Relaxed point defects in NaBiO3 (R-3)

Each is one defect in a periodic cell, named by the atoms that it adds and removes. Nearby atoms may have rearranged, and its site needn't be the most stable one. Unless it was free, the lattice is the bulk crystal's, which may come from another functional.

One Bi vacancy (Bi11Na12O36, charge -4, atomic moments summing to 0.8 μB), loosely relaxed in r2SCAN:
59
Lattice="-2.7934 -8.0638 5.2997 -8.3801 1.6128 5.2997 -8.3801 -1.6128 -5.2997" pbc="T T T"
O -10.373 -1.302 -3.998
Bi -8.4 -4.619 -2.484
O -9.467 -6.3 -1.546
O -12.312 -1.454 -1.459
O -9.167 -3.328 -1.192
O -6.497 -1.42 -1.182
Na -5.56 -3.262 -0.424
Na -11.226 -3.224 -0.417
Na -8.375 -1.621 0.067
Na -11.196 -6.506 0.434
Na -13.998 -1.576 0.426
Na -2.753 -1.569 0.415
O -9.892 -8.068 1.293
O -16.018 -1.859 1.299
O -13.262 -6.478 1.429
O -12.972 0.212 1.399
O -7.578 -6.539 1.519
O -15.846 -4.591 1.485
O -10.229 -4.631 1.492
O -4.609 -4.6 1.47
O -12.86 -3.389 1.468
O -7.257 -3.395 1.472
O -10.473 -1.708 1.468
O -4.846 -1.713 1.488
O -7.401 0.243 1.475
Bi -14.035 -4.861 2.498
Bi -8.375 -4.894 2.487
Bi -2.749 -4.816 2.482
Bi -11.203 0.023 2.46
Bi -5.536 0.04 2.472
Bi -8.553 -8.189 2.809
Bi -13.772 -8.145 2.8
Bi -11.185 -3.233 2.808
Bi -5.594 -3.217 2.813
O -6.566 -8.284 3.752
O -14.659 -6.408 3.802
O -3.504 -6.351 3.812
O -14.935 -3.482 3.848
O -9.351 -3.478 3.834
O -11.852 -1.527 3.85
O -6.29 -1.507 3.825
O -9.513 0.144 3.819
O -9.056 -6.347 3.863
O -12.31 -4.651 3.866
O -6.718 -4.635 3.882
O -3.788 -3.492 3.86
O -12.261 -8.16 4.105
Na -5.646 -6.462 4.877
Na -16.724 -6.417 4.855
Na -11.146 -6.421 4.872
Na -8.382 -1.622 4.884
Na -13.953 -4.851 5.702
Na -8.387 -4.817 5.736
O -10.491 -4.933 6.735
O -10.101 -1.755 6.706
O -12.826 -6.581 6.766
O -7.294 -6.528 6.793
Bi -11.171 -6.456 8.118
O -9.359 -6.689 9.147

One interstitial Bi atom (Bi13Na12O36, charge +5), loosely relaxed in r2SCAN:
61
Lattice="-2.7934 -8.0638 5.2997 -8.3801 1.6128 5.2997 -8.3801 -1.6128 -5.2997" pbc="T T T"
O -10.18 -1.285 -3.869
Bi -8.393 -1.607 -2.858
O -9.094 -3.167 -1.522
O -12.36 -1.404 -1.455
O -6.792 -1.427 -1.421
O -9.412 -6.183 -1.317
Na -11.195 -3.167 -0.746
Na -5.717 -3.123 -0.478
Na -13.996 -1.574 0.38
Na -8.372 -1.612 0.4
Na -2.785 -1.421 0.474
Na -11.148 -6.505 0.738
O -10.04 -4.575 1.301
O -12.934 -3.495 1.312
O -10.539 -1.547 1.301
O -4.4 -4.689 1.433
O -7.257 -3.434 1.443
O -16.126 -1.722 1.389
O -4.876 -1.749 1.435
O -7.377 0.304 1.379
O -9.988 -8.272 1.452
O -7.68 -6.618 1.503
O -13.248 -6.512 1.521
O -15.861 -4.605 1.477
O -13.006 0.186 1.536
Bi -11.173 -3.204 2.33
Bi -5.554 0.036 2.418
Bi -14.035 -4.879 2.492
Bi -8.311 -4.919 2.483
Bi -11.181 0.101 2.481
Bi -16.685 -3.187 2.807
Bi -5.652 -3.143 2.813
Bi -13.952 -8.07 2.855
Bi -8.412 -8.1 2.876
Bi -2.792 -4.857 2.96
O -14.858 -3.459 3.822
O -6.289 -1.445 3.79
O -9.543 0.084 3.815
O -12.167 -8.396 3.867
O -6.588 -8.369 3.915
O -14.599 -6.343 3.909
O -9.087 -6.314 3.861
O -6.705 -4.631 3.852
O -12.088 -4.539 3.854
O -9.563 -3.376 3.858
O -11.838 -1.762 3.869
O -3.426 -6.514 3.99
O -3.921 -3.484 3.99
Na -11.175 -6.647 4.818
Na -8.242 -1.534 4.843
Na -16.731 -6.491 4.915
Na -5.59 -6.455 4.897
Bi -11.173 -3.228 5.295
Na -14.106 -4.915 5.758
Na -8.243 -4.936 5.771
O -7.173 -6.635 6.717
O -10.507 -4.694 6.723
O -10.251 -1.918 6.734
O -12.804 -6.533 6.776
Bi -11.166 -6.551 8.109
O -9.341 -6.636 9.056

O in place of one Na atom (Bi12Na11O37, charge +1), loosely relaxed in r2SCAN:
60
Lattice="-2.7934 -8.0638 5.2997 -8.3801 1.6128 5.2997 -8.3801 -1.6128 -5.2997" pbc="T T T"
O -10.234 -1.369 -3.819
Bi -8.502 -1.622 -2.675
O -9.495 -6.326 -1.463
O -12.347 -1.405 -1.454
O -9.129 -3.195 -1.419
O -6.762 -1.309 -1.111
Na -11.146 -3.172 -0.377
Na -5.601 -3.279 -0.348
O -7.426 -1.125 0.252
Na -14.002 -1.654 0.428
Na -2.749 -1.647 0.428
Na -11.189 -6.449 0.484
O -7.129 0.113 0.874
O -13.32 -6.517 1.43
O -7.733 -6.508 1.431
O -15.791 -4.541 1.425
O -4.594 -4.674 1.502
O -10.239 -4.598 1.484
O -7.174 -3.476 1.451
O -12.864 -3.385 1.455
O -4.779 -1.829 1.472
O -10.564 -1.723 1.458
O -13.093 0.233 1.522
O -10.064 -8.293 1.629
O -16.042 -1.623 1.563
Bi -5.494 -0.114 2.408
Bi -13.989 -4.82 2.476
Bi -8.404 -4.777 2.478
Bi -2.775 -4.825 2.506
Bi -11.229 -0.06 2.483
Bi -14.017 -8.022 2.783
Bi -8.341 -7.956 2.816
Bi -16.76 -3.228 2.818
Bi -11.211 -3.231 2.832
Bi -5.58 -3.301 2.851
O -6.544 -8.303 3.836
O -12.227 -8.233 3.838
O -14.722 -6.344 3.819
O -9.089 -6.318 3.847
O -6.3 -1.541 3.777
O -9.52 0.128 3.821
O -3.493 -6.339 3.912
O -12.351 -4.662 3.86
O -6.759 -4.684 3.895
O -14.958 -3.477 3.851
O -9.393 -3.472 3.867
O -3.755 -3.493 3.878
O -11.895 -1.526 3.889
Na -16.797 -6.52 4.825
Na -11.239 -6.415 4.809
Na -8.373 -1.645 4.841
Na -5.61 -6.43 4.897
Na -14.016 -4.828 5.711
Na -8.401 -4.828 5.737
O -12.876 -6.661 6.738
O -7.267 -6.637 6.703
O -10.024 -1.807 6.738
O -10.533 -4.992 6.767
Bi -11.325 -6.39 8.149
O -9.444 -6.81 8.898

O in place of one Na atom (Bi12Na11O37, charge +3), loosely relaxed in r2SCAN:
60
Lattice="-2.7934 -8.0638 5.2997 -8.3801 1.6128 5.2997 -8.3801 -1.6128 -5.2997" pbc="T T T"
O -10.198 -1.331 -3.787
Bi -8.372 -1.638 -2.739
O -9.5 -6.299 -1.524
O -9.088 -3.19 -1.483
O -6.674 -1.43 -1.466
O -12.225 -1.432 -1.361
Na -5.672 -3.204 -0.458
Na -11.09 -3.294 -0.443
Na -11.185 -6.451 0.43
Na -13.965 -1.648 0.529
Na -2.74 -1.58 0.505
O -8.578 -1.283 0.867
O -10.074 -8.274 1.415
O -7.706 -6.554 1.427
O -13.287 -6.524 1.444
O -15.773 -4.554 1.371
O -4.593 -4.619 1.413
O -10.184 -4.539 1.429
O -7.217 -3.403 1.423
O -16.089 -1.673 1.422
O -4.855 -1.748 1.43
O -9.778 -1.483 1.361
O -7.892 -0.337 1.439
O -12.959 0.266 1.426
O -12.743 -3.396 1.491
Bi -8.354 -4.836 2.445
Bi -2.769 -4.795 2.44
Bi -14.019 -4.844 2.453
Bi -5.372 -0.104 2.571
Bi -11.246 0.172 2.563
Bi -16.751 -3.213 2.749
Bi -13.915 -8.029 2.848
Bi -8.467 -8.026 2.785
Bi -5.57 -3.288 2.792
Bi -11.193 -3.436 2.921
O -11.754 -1.551 3.623
O -14.7 -6.361 3.821
O -9.131 -6.305 3.8
O -6.733 -4.682 3.836
O -14.935 -3.48 3.796
O -9.329 -3.441 3.817
O -3.752 -3.447 3.793
O -6.27 -1.55 3.808
O -12.117 -8.284 3.879
O -6.641 -8.242 3.874
O -3.541 -6.239 3.893
O -12.371 -4.767 3.904
O -9.581 0.246 3.91
Na -16.788 -6.459 4.824
Na -8.372 -1.574 4.843
Na -11.203 -6.462 4.868
Na -5.632 -6.414 4.933
Na -14.017 -4.827 5.682
Na -8.384 -4.835 5.74
O -10.024 -1.816 6.655
O -12.816 -6.598 6.762
O -7.273 -6.65 6.791
O -10.505 -5.027 6.791
Bi -11.298 -6.315 8.256
O -9.421 -6.833 8.945

O in place of one Na atom (Bi12Na11O37, charge -1), loosely relaxed in r2SCAN:
60
Lattice="-2.7934 -8.0638 5.2997 -8.3801 1.6128 5.2997 -8.3801 -1.6128 -5.2997" pbc="T T T"
O -10.178 -1.388 -3.878
Bi -8.369 -1.619 -2.779
O -6.635 -1.499 -1.559
O -9.501 -6.287 -1.474
O -9.098 -3.171 -1.511
O -12.233 -1.469 -1.459
Na -11.068 -3.199 -0.387
Na -5.707 -3.188 -0.381
Na -11.19 -6.455 0.43
Na -2.802 -1.643 0.402
Na -13.95 -1.61 0.453
O -8.062 -0.771 0.96
O -7.365 0.327 1.318
O -10.063 -8.241 1.419
O -13.296 -6.525 1.402
O -7.716 -6.534 1.424
O -15.804 -4.605 1.428
O -10.621 -1.756 1.436
O -16.064 -1.702 1.427
O -12.969 0.281 1.379
O -4.611 -4.651 1.478
O -10.252 -4.62 1.49
O -7.21 -3.512 1.454
O -12.877 -3.412 1.457
O -4.853 -1.785 1.488
Bi -13.99 -4.853 2.473
Bi -8.417 -4.845 2.491
Bi -2.787 -4.835 2.485
Bi -5.501 -0.053 2.535
Bi -11.182 -0.03 2.453
Bi -13.946 -8.067 2.753
Bi -8.375 -8.07 2.751
Bi -5.603 -3.291 2.832
Bi -16.76 -3.227 2.766
Bi -11.216 -3.231 2.835
O -6.557 -8.322 3.802
O -12.143 -8.249 3.759
O -14.673 -6.382 3.81
O -9.094 -6.39 3.826
O -14.958 -3.494 3.827
O -3.76 -3.486 3.848
O -9.531 0.108 3.845
O -3.502 -6.329 3.891
O -12.331 -4.697 3.855
O -6.751 -4.709 3.887
O -9.383 -3.487 3.857
O -6.273 -1.577 3.865
O -11.917 -1.522 3.86
Na -16.764 -6.459 4.846
Na -8.373 -1.636 4.843
Na -11.238 -6.491 4.873
Na -5.616 -6.478 4.854
Na -8.395 -4.853 5.72
Na -13.994 -4.842 5.722
O -7.233 -6.627 6.73
O -10.05 -1.799 6.712
O -12.861 -6.581 6.802
O -10.47 -4.936 6.786
Bi -11.207 -6.416 8.205
O -9.336 -6.736 9.162

O in place of one Na atom (Bi12Na11O37, charge +2, atomic moments summing to 0.9 μB), loosely relaxed in r2SCAN:
60
Lattice="-2.7934 -8.0638 5.2997 -8.3801 1.6128 5.2997 -8.3801 -1.6128 -5.2997" pbc="T T T"
O -10.31 -1.371 -3.847
Bi -8.558 -1.666 -2.776
O -9.503 -6.336 -1.461
O -9.104 -3.187 -1.44
O -12.286 -1.391 -1.39
O -6.773 -1.329 -0.996
Na -11.108 -3.186 -0.36
Na -5.56 -3.346 -0.331
O -7.501 -1.108 0.189
Na -2.779 -1.666 0.403
Na -11.189 -6.449 0.486
Na -13.989 -1.647 0.462
O -7.155 0.014 0.823
O -13.33 -6.525 1.426
O -7.733 -6.469 1.39
O -15.791 -4.558 1.423
O -12.852 -3.38 1.444
O -4.596 -4.665 1.505
O -10.241 -4.592 1.471
O -7.168 -3.398 1.462
O -4.8 -1.792 1.488
O -16.057 -1.654 1.517
O -10.533 -1.722 1.461
O -13.088 0.254 1.505
O -10.056 -8.323 1.675
Bi -13.984 -4.805 2.464
Bi -2.773 -4.818 2.505
Bi -8.406 -4.741 2.452
Bi -11.225 -0.061 2.469
Bi -5.43 -0.114 2.516
Bi -14.003 -7.995 2.807
Bi -8.304 -7.915 2.776
Bi -16.754 -3.256 2.821
Bi -11.209 -3.23 2.827
Bi -5.575 -3.313 2.864
O -12.177 -8.275 3.801
O -6.537 -8.291 3.822
O -14.701 -6.326 3.836
O -9.095 -6.319 3.816
O -14.951 -3.472 3.847
O -6.278 -1.539 3.812
O -9.536 0.136 3.842
O -3.513 -6.311 3.937
O -12.354 -4.654 3.855
O -6.771 -4.7 3.874
O -9.389 -3.468 3.863
O -3.747 -3.471 3.872
O -11.91 -1.518 3.869
Na -16.79 -6.527 4.814
Na -11.252 -6.389 4.797
Na -8.37 -1.634 4.847
Na -5.64 -6.427 4.909
Na -13.997 -4.843 5.709
Na -8.42 -4.829 5.727
O -12.857 -6.67 6.736
O -10.02 -1.797 6.74
O -7.308 -6.648 6.757
O -10.538 -5.009 6.793
Bi -11.351 -6.369 8.189
O -9.453 -6.839 8.885

O in place of one Bi atom (Bi11Na12O37, charge +1, atomic moments summing to 1.7 μB), loosely relaxed in r2SCAN:
60
Lattice="-2.7934 -8.0638 5.2997 -8.3801 1.6128 5.2997 -8.3801 -1.6128 -5.2997" pbc="T T T"
O -9.953 -1.562 -3.972
O -8.706 -1.921 -3.478
Bi -8.483 -4.771 -2.297
O -12.186 -1.444 -1.506
O -9.51 -6.362 -1.395
O -6.587 -1.5 -1.411
O -9.157 -3.201 -1.303
Na -11.22 -3.276 -0.432
Na -5.536 -3.272 -0.435
Na -8.251 -1.708 0.227
Na -2.768 -1.751 0.344
Na -11.234 -6.376 0.392
Na -14.008 -1.567 0.47
O -16.568 -1.378 1.216
O -13.384 -6.481 1.352
O -12.859 -3.351 1.436
O -10.472 -1.715 1.368
O -7.333 0.222 1.422
O -7.944 -6.699 1.522
O -4.598 -4.676 1.491
O -10.226 -4.642 1.505
O -15.809 -4.311 1.477
O -7.242 -3.49 1.463
O -4.84 -1.773 1.459
O -13.017 0.299 1.491
Bi -11.128 -0.004 2.402
O -11.02 -7.632 2.492
Bi -8.403 -4.882 2.543
Bi -2.772 -4.896 2.524
Bi -14.007 -4.749 2.495
Bi -5.534 -0.065 2.461
Bi -13.969 -8.021 2.72
Bi -5.575 -3.279 2.811
Bi -11.172 -3.208 2.777
Bi -8.285 -8.13 3.099
O -11.785 -7.866 3.497
O -9.443 0.067 3.742
O -6.362 -8.3 3.844
O -14.665 -6.35 3.786
O -12.324 -4.645 3.816
O -11.838 -1.503 3.786
O -3.417 -6.45 3.885
O -6.723 -4.672 3.878
O -3.785 -3.559 3.88
O -14.968 -3.482 3.919
O -9.392 -3.506 3.861
O -6.204 -1.544 3.858
O -8.939 -6.338 4.028
Na -5.544 -6.392 4.756
Na -8.402 -1.681 4.825
Na -16.665 -6.476 4.863
Na -11.031 -6.179 4.974
Na -14.038 -4.867 5.763
Na -8.268 -4.779 5.801
O -7.146 -6.743 6.649
O -12.769 -6.625 6.686
O -10.388 -4.955 6.806
O -10.053 -1.804 6.821
Bi -11.112 -6.51 8.103
O -9.267 -6.747 9.132

O in place of one Bi atom (Bi11Na12O37, charge +3), loosely relaxed in r2SCAN:
60
Lattice="-2.7934 -8.0638 5.2997 -8.3801 1.6128 5.2997 -8.3801 -1.6128 -5.2997" pbc="T T T"
O -10.121 -1.895 -3.504
O -8.887 -2.28 -2.881
O -7.14 -0.921 -2.004
O -9.149 -3.117 -1.644
O -9.527 -6.349 -1.415
O -12.251 -1.392 -1.383
Na -11.283 -3.258 -0.487
Na -5.508 -3.405 -0.424
Na -11.164 -6.359 0.367
Na -2.767 -1.792 0.355
Na -8.369 -1.534 0.384
Na -13.943 -1.537 0.46
O -10.524 -1.676 1.338
O -7.83 -6.533 1.411
O -15.71 -4.56 1.351
O -4.62 -4.631 1.422
O -10.195 -4.54 1.368
O -12.855 -3.415 1.371
O -7.229 -3.346 1.354
O -4.859 -1.704 1.395
O -7.294 0.28 1.41
O -13.154 -6.643 1.48
O -16.497 -1.514 1.551
O -13.046 0.35 1.597
Bi -13.915 -4.866 2.435
Bi -8.388 -4.723 2.415
Bi -2.837 -4.928 2.489
Bi -11.096 0 2.451
Bi -5.511 -0.013 2.476
Bi -11.194 -3.188 2.723
Bi -5.557 -3.211 2.746
Bi -16.794 -3.415 2.769
Bi -13.889 -8.09 2.86
O -10.937 -8.006 2.958
Bi -8.115 -7.872 2.995
O -14.618 -6.36 3.803
O -12.322 -4.594 3.814
O -6.721 -4.627 3.761
O -14.977 -3.47 3.758
O -9.406 -3.454 3.783
O -3.77 -3.543 3.819
O -11.888 -1.491 3.758
O -6.183 -1.52 3.831
O -9.432 0.074 3.786
O -6.343 -8.274 3.933
O -3.422 -6.438 3.889
O -8.956 -6.217 3.903
O -11.96 -8.04 3.971
Na -8.336 -1.711 4.736
Na -16.653 -6.479 4.81
Na -5.513 -6.292 4.82
Na -11.05 -6.161 4.918
Na -13.988 -4.874 5.717
Na -8.302 -4.864 5.746
O -7.042 -6.731 6.714
O -12.795 -6.606 6.742
O -10.031 -1.916 6.731
O -10.418 -4.96 6.788
Bi -11.103 -6.504 8.118
O -9.28 -6.73 9.151

O in place of one Bi atom (Bi11Na12O37, charge -1), loosely relaxed in r2SCAN:
60
Lattice="-2.7934 -8.0638 5.2997 -8.3801 1.6128 5.2997 -8.3801 -1.6128 -5.2997" pbc="T T T"
O -9.725 -1.288 -3.975
O -8.379 -1.572 -3.431
Bi -8.468 -4.631 -2.374
O -9.482 -6.298 -1.492
O -12.242 -1.438 -1.437
O -9.241 -3.201 -1.273
O -6.509 -1.517 -1.217
Na -11.27 -3.271 -0.396
Na -5.469 -3.288 -0.387
Na -8.383 -1.587 0.077
Na -11.212 -6.521 0.445
Na -14.032 -1.554 0.442
Na -2.704 -1.546 0.417
O -16.314 -1.289 1.341
O -10.259 -8.63 1.37
O -15.81 -4.244 1.428
O -7.276 0.274 1.418
O -7.952 -6.712 1.455
O -13.317 -6.454 1.451
O -10.274 -4.658 1.515
O -4.609 -4.649 1.478
O -7.263 -3.51 1.457
O -12.873 -3.324 1.471
O -4.797 -1.768 1.508
O -10.463 -1.702 1.45
O -12.995 0.234 1.469
Bi -8.436 -4.925 2.514
Bi -14.04 -4.754 2.504
Bi -2.753 -4.835 2.484
Bi -11.137 0.026 2.459
Bi -5.47 -0.027 2.482
Bi -5.609 -3.276 2.818
Bi -11.186 -3.203 2.812
Bi -13.801 -8.02 2.91
Bi -8.441 -8.221 2.957
O -6.474 -8.264 3.792
O -3.417 -6.392 3.822
O -14.765 -6.311 3.768
O -6.273 -1.538 3.823
O -9.437 0.152 3.79
O -9.07 -6.408 3.904
O -6.748 -4.717 3.866
O -12.367 -4.589 3.868
O -3.815 -3.558 3.882
O -9.376 -3.525 3.856
O -14.974 -3.404 3.873
O -11.79 -1.486 3.866
O -12.179 -8.081 4.019
Na -16.755 -6.462 4.838
Na -5.516 -6.411 4.809
Na -8.429 -1.646 4.811
Na -11.162 -6.312 4.875
Na -14.055 -4.871 5.749
Na -8.268 -4.828 5.796
O -6.958 -6.77 6.712
O -12.792 -6.579 6.747
O -10.408 -4.913 6.737
O -10.07 -1.715 6.763
Bi -11.092 -6.465 8.075
O -9.263 -6.706 9.105

O in place of one Bi atom (Bi11Na12O37, charge -3), loosely relaxed in r2SCAN:
60
Lattice="-2.7934 -8.0638 5.2997 -8.3801 1.6128 5.2997 -8.3801 -1.6128 -5.2997" pbc="T T T"
O -8.1 -1.742 -3.745
Bi -8.379 -4.6 -2.395
O -9.444 -6.284 -1.5
O -12.321 -1.444 -1.443
O -9.18 -3.249 -1.21
O -6.476 -1.513 -1.135
Na -5.477 -3.305 -0.375
Na -11.232 -3.224 -0.414
Na -8.388 -1.553 0.056
Na -13.872 -1.591 0.374
Na -2.788 -1.551 0.432
Na -11.207 -6.557 0.453
O -9.952 -8.774 1.261
O -2.125 0.343 1.284
O -7.864 -6.68 1.432
O -13.299 -6.425 1.405
O -15.923 -1.479 1.379
O -12.914 0.197 1.434
O -10.257 -4.673 1.516
O -4.584 -4.602 1.486
O -15.79 -4.321 1.455
O -7.251 -3.496 1.451
O -12.838 -3.339 1.491
O -10.42 -1.71 1.48
O -4.866 -1.725 1.496
O -7.406 0.265 1.481
Bi -8.402 -4.941 2.493
Bi -14.003 -4.813 2.513
Bi -2.732 -4.782 2.508
Bi -11.132 0.023 2.479
Bi -5.534 0.044 2.47
Bi -13.792 -8.125 2.797
Bi -11.161 -3.219 2.822
Bi -5.608 -3.228 2.821
Bi -8.481 -8.272 2.909
O -6.523 -8.274 3.77
O -14.673 -6.348 3.79
O -9.329 -3.501 3.842
O -6.305 -1.52 3.826
O -9.474 0.177 3.842
O -9.083 -6.409 3.86
O -3.455 -6.326 3.85
O -6.725 -4.697 3.857
O -12.311 -4.605 3.889
O -14.921 -3.454 3.898
O -3.793 -3.489 3.879
O -11.788 -1.508 3.876
O -12.215 -8.087 4.012
Na -16.685 -6.492 4.808
Na -11.176 -6.373 4.902
Na -5.639 -6.445 4.881
Na -8.394 -1.587 4.868
Na -14.037 -4.871 5.739
Na -8.36 -4.725 5.766
O -12.813 -6.542 6.791
O -10.456 -4.881 6.758
O -10.034 -1.686 6.766
O -7.375 -6.441 6.858
Bi -11.141 -6.421 8.129
O -9.362 -6.718 9.177

O in place of one Bi atom (Bi11Na12O37, charge +2, atomic moments summing to 2.5 μB), loosely relaxed in r2SCAN:
60
Lattice="-2.7934 -8.0638 5.2997 -8.3801 1.6128 5.2997 -8.3801 -1.6128 -5.2997" pbc="T T T"
O -8.56 -1.733 -4.044
O -9.93 -1.637 -4.013
Bi -8.417 -4.747 -2.363
O -12.156 -1.47 -1.533
O -9.495 -6.23 -1.364
O -8.821 -2.964 -1.423
O -6.684 -1.618 -1.312
Na -5.508 -3.345 -0.375
Na -11.139 -3.232 -0.427
Na -11.251 -6.34 0.42
Na -2.832 -1.765 0.379
Na -8.26 -1.688 0.441
Na -13.99 -1.624 0.419
O -16.461 -1.368 1.127
O -13.369 -6.513 1.345
O -15.784 -4.317 1.444
O -12.831 -3.375 1.427
O -10.475 -1.694 1.404
O -7.38 0.256 1.429
O -8.005 -6.738 1.519
O -10.195 -4.607 1.473
O -4.58 -4.647 1.507
O -7.238 -3.535 1.475
O -4.902 -1.765 1.451
O -13.108 0.225 1.549
Bi -13.98 -4.768 2.48
Bi -5.573 -0.053 2.455
Bi -11.167 -0.006 2.451
O -10.998 -7.609 2.553
Bi -8.408 -4.921 2.559
Bi -2.763 -4.849 2.551
Bi -13.982 -8.016 2.711
Bi -5.588 -3.282 2.839
Bi -11.152 -3.226 2.788
Bi -8.402 -8.183 3.068
O -11.778 -8.063 3.485
O -14.672 -6.354 3.775
O -12.317 -4.673 3.808
O -11.831 -1.537 3.825
O -6.247 -1.538 3.848
O -9.49 0.129 3.802
O -6.511 -8.376 3.897
O -3.386 -6.4 3.925
O -6.715 -4.723 3.883
O -9.382 -3.553 3.889
O -14.944 -3.477 3.888
O -3.766 -3.491 3.881
O -8.977 -6.404 4.042
Na -5.56 -6.48 4.757
Na -16.696 -6.444 4.838
Na -8.425 -1.672 4.812
Na -11.072 -6.205 4.996
Na -14.038 -4.845 5.77
Na -8.282 -4.797 5.804
O -7.154 -6.75 6.644
O -12.834 -6.585 6.757
O -10.397 -4.919 6.835
O -10.036 -1.726 6.857
Bi -11.129 -6.483 8.131
O -9.261 -6.728 9.123

O in place of one Bi atom (Bi11Na12O37, charge +4, atomic moments summing to 0.9 μB), loosely relaxed in r2SCAN:
60
Lattice="-2.7934 -8.0638 5.2997 -8.3801 1.6128 5.2997 -8.3801 -1.6128 -5.2997" pbc="T T T"
O -10.096 -1.841 -3.515
O -8.857 -2.242 -2.884
O -9.142 -3.065 -1.675
O -7.117 -0.882 -1.569
O -9.51 -6.308 -1.431
O -12.249 -1.402 -1.437
Na -11.271 -3.252 -0.505
Na -5.499 -3.376 -0.427
Na -11.144 -6.343 0.339
Na -2.755 -1.776 0.362
Na -13.942 -1.573 0.419
Na -8.394 -1.601 0.532
O -15.708 -4.561 1.329
O -10.186 -4.517 1.333
O -7.195 -3.342 1.337
O -10.556 -1.679 1.328
O -7.783 -6.509 1.36
O -4.593 -4.622 1.413
O -12.843 -3.432 1.351
O -4.851 -1.711 1.389
O -7.355 0.282 1.394
O -13.11 -6.681 1.499
O -16.465 -1.448 1.55
O -13.124 0.313 1.64
Bi -13.924 -4.859 2.419
Bi -8.378 -4.704 2.363
Bi -5.563 -0.031 2.428
Bi -2.81 -4.908 2.478
Bi -11.093 -0.014 2.462
Bi -16.778 -3.385 2.745
Bi -11.199 -3.198 2.718
Bi -5.542 -3.232 2.748
Bi -13.99 -8.081 2.782
Bi -8.045 -7.833 2.945
O -10.91 -8.121 3.271
O -6.735 -4.666 3.732
O -14.959 -3.439 3.729
O -14.637 -6.36 3.774
O -9.039 -6.259 3.801
O -12.322 -4.626 3.791
O -9.401 -3.478 3.766
O -3.76 -3.542 3.821
O -11.876 -1.499 3.763
O -6.194 -1.533 3.808
O -9.428 0.077 3.785
O -6.331 -8.258 3.929
O -3.393 -6.415 3.896
O -11.992 -8.234 4.094
Na -8.343 -1.719 4.726
Na -16.683 -6.469 4.78
Na -5.478 -6.285 4.803
Na -11.089 -6.148 4.971
Na -13.964 -4.842 5.685
Na -8.333 -4.847 5.69
O -7.113 -6.726 6.651
O -10.007 -1.888 6.709
O -12.826 -6.595 6.754
O -10.41 -4.954 6.787
Bi -11.108 -6.484 8.127
O -9.269 -6.744 9.124

O in place of one Bi atom (Bi11Na12O37, charge -2, atomic moments summing to 0.9 μB), loosely relaxed in r2SCAN:
60
Lattice="-2.7934 -8.0638 5.2997 -8.3801 1.6128 5.2997 -8.3801 -1.6128 -5.2997" pbc="T T T"
O -10.35 -1.253 -4.031
O -8.115 -1.686 -3.459
Bi -8.42 -4.634 -2.38
O -9.466 -6.3 -1.49
O -12.289 -1.442 -1.46
O -9.201 -3.227 -1.256
O -6.46 -1.481 -1.149
Na -5.478 -3.294 -0.386
Na -11.245 -3.241 -0.415
Na -8.385 -1.561 0.042
Na -13.91 -1.569 0.388
Na -2.769 -1.563 0.423
Na -11.216 -6.551 0.459
O -10.075 -8.723 1.344
O -7.891 -6.692 1.443
O -13.32 -6.428 1.41
O -15.803 -4.288 1.448
O -7.258 -3.499 1.448
O -16.023 -1.37 1.412
O -10.263 -4.668 1.511
O -4.596 -4.623 1.482
O -12.855 -3.331 1.485
O -10.44 -1.711 1.462
O -4.845 -1.746 1.497
O -12.946 0.218 1.456
O -7.365 0.264 1.453
Bi -8.417 -4.928 2.498
Bi -14.017 -4.792 2.509
Bi -2.747 -4.806 2.499
Bi -11.126 0.019 2.471
Bi -5.52 0.012 2.467
Bi -13.798 -8.083 2.823
Bi -11.173 -3.217 2.816
Bi -5.611 -3.249 2.817
Bi -8.439 -8.232 2.932
O -6.484 -8.263 3.779
O -3.44 -6.357 3.839
O -14.717 -6.334 3.774
O -9.349 -3.51 3.846
O -6.294 -1.53 3.824
O -9.454 0.164 3.824
O -9.084 -6.406 3.868
O -6.738 -4.706 3.856
O -12.335 -4.6 3.88
O -3.803 -3.517 3.877
O -14.945 -3.437 3.89
O -11.786 -1.5 3.87
O -12.186 -8.089 3.972
Na -16.717 -6.482 4.823
Na -5.582 -6.432 4.848
Na -8.41 -1.62 4.841
Na -11.172 -6.362 4.886
Na -14.04 -4.875 5.743
Na -8.32 -4.764 5.78
O -12.802 -6.566 6.767
O -7.229 -6.571 6.775
O -10.437 -4.894 6.75
O -10.046 -1.7 6.77
Bi -11.123 -6.441 8.104
O -9.32 -6.709 9.142

Na in place of one O atom (Bi12Na13O35, charge +1), loosely relaxed in r2SCAN:
60
Lattice="-2.7934 -8.0638 5.2997 -8.3801 1.6128 5.2997 -8.3801 -1.6128 -5.2997" pbc="T T T"
Bi -8.609 -1.654 -3.131
O -8.898 -3.025 -1.501
O -9.515 -6.239 -1.44
O -12.244 -1.442 -1.321
Na -11.122 -3.256 -0.415
Na -5.486 -3.487 -0.344
Na -11.209 -6.379 0.405
Na -2.865 -1.74 0.368
Na -8.471 -1.658 0.532
Na -13.908 -1.642 0.569
O -10.266 -8.346 1.166
O -12.896 0.265 1.285
O -7.846 -6.604 1.417
O -4.599 -4.602 1.446
O -12.807 -3.424 1.437
O -16.059 -1.742 1.392
O -2.101 0.184 1.389
O -13.314 -6.572 1.455
O -15.766 -4.579 1.472
O -10.191 -4.572 1.469
O -7.252 -3.452 1.468
O -10.501 -1.687 1.46
O -4.98 -1.636 1.504
O -7.288 0.208 1.494
Bi -8.404 -4.895 2.541
Bi -13.939 -4.831 2.486
Bi -2.774 -4.844 2.474
Bi -11.193 0.037 2.468
Bi -8.537 -8.198 2.627
Bi -14.024 -8.035 2.848
Bi -5.598 -3.275 2.82
Bi -16.735 -3.228 2.817
Bi -11.157 -3.202 2.816
Bi -5.607 -0.045 2.787
O -12.083 -8.351 3.682
O -6.593 -8.317 3.794
O -3.47 -6.369 3.795
O -14.936 -3.48 3.846
O -3.759 -3.475 3.816
O -11.918 -1.509 3.815
O -9.504 0.17 3.813
O -9.07 -6.363 3.887
O -14.628 -6.332 3.881
O -6.7 -4.723 3.858
O -12.314 -4.623 3.866
O -9.343 -3.447 3.85
O -6.248 -1.635 3.999
Na -5.491 -6.457 4.794
Na -16.784 -6.446 4.765
Na -11.219 -6.383 4.803
Na -8.394 -1.603 4.863
Na -8.177 -7.831 5.331
Na -8.369 -4.746 5.744
Na -14.053 -4.914 5.785
O -12.787 -6.649 6.687
O -10.431 -4.928 6.748
O -10.031 -1.754 6.765
O -7.394 -6.591 6.953
Bi -11.172 -6.461 8.063
O -9.455 -6.746 9.284
